Relaxed point defects in CaSb2Te4 (R-3m)

Each is one defect in a periodic cell, named by the atoms that it adds and removes. Nearby atoms may have rearranged, and its site needn't be the most stable one. Unless it was free, the lattice is the bulk crystal's, which may come from another functional.

One Te vacancy (Ca9Sb18Te35), relaxed in r2SCAN+rVV10:
62
Lattice="6.5113 11.2779 0 -19.5338 -11.2779 0 -2.1704 1.2531 14.1203" pbc="T T T"
Ca -17.36 -7.519 0
Ca -15.19 -3.762 0
Ca -10.851 -3.766 0.004
Ca -8.676 0.002 0.004
Ca -6.508 3.758 0.008
Ca -0.003 7.52 0.025
Te -15.201 -6.261 1.903
Te -13.022 -2.5 1.897
Te -10.857 1.25 1.897
Te -6.509 1.244 1.905
Te -2.168 1.252 1.895
Te -4.332 5.015 1.905
Te -0.001 4.977 1.95
Te 2.201 8.791 1.95
Te -8.71 -2.49 1.953
Sb -13.023 -5.003 3.918
Sb -10.959 -1.191 3.917
Sb -6.512 -1.248 3.919
Sb 0.001 2.392 3.912
Sb -8.69 2.502 3.918
Sb -4.331 2.501 3.921
Sb -2.175 6.264 3.919
Sb 2.174 6.263 3.915
Sb 4.441 10.081 3.912
Te -17.393 -7.549 5.526
Te -15.182 -3.718 5.526
Te -10.865 -3.717 5.527
Te -8.725 -0.01 5.527
Te -4.298 -0.012 5.527
Te -2.139 3.728 5.527
Te -6.511 3.759 5.558
Te 0 7.518 5.557
Te -15.198 -6.263 8.575
Te -13.022 -2.478 8.564
Te -8.683 -2.505 8.577
Te -10.876 1.238 8.564
Te -6.511 1.246 8.567
Te -2.146 1.239 8.565
Te -4.334 5.015 8.567
Te 0 5.011 8.581
Te 2.172 8.773 8.581
Sb -19.533 -8.778 10.221
Sb -17.365 -5.011 10.227
Sb -13.021 -5.007 10.206
Sb -15.187 -1.251 10.221
Sb -10.857 -1.25 10.219
Sb -6.512 -1.253 10.222
Sb -8.686 2.502 10.206
Sb -4.337 2.504 10.203
Sb -2.171 6.266 10.222
Te -17.356 -7.52 12.222
Te -15.188 -3.765 12.222
Te -10.847 -3.759 12.233
Te -13.017 -0.003 12.228
Te -8.68 -0.005 12.233
Te -4.346 0.002 12.223
Te -6.513 3.76 12.198
Te -2.175 3.763 12.223
Te -0.008 7.523 12.234
Ca -6.515 1.258 14.119
Ca -2.172 1.254 14.111
Ca -4.347 5.013 14.119
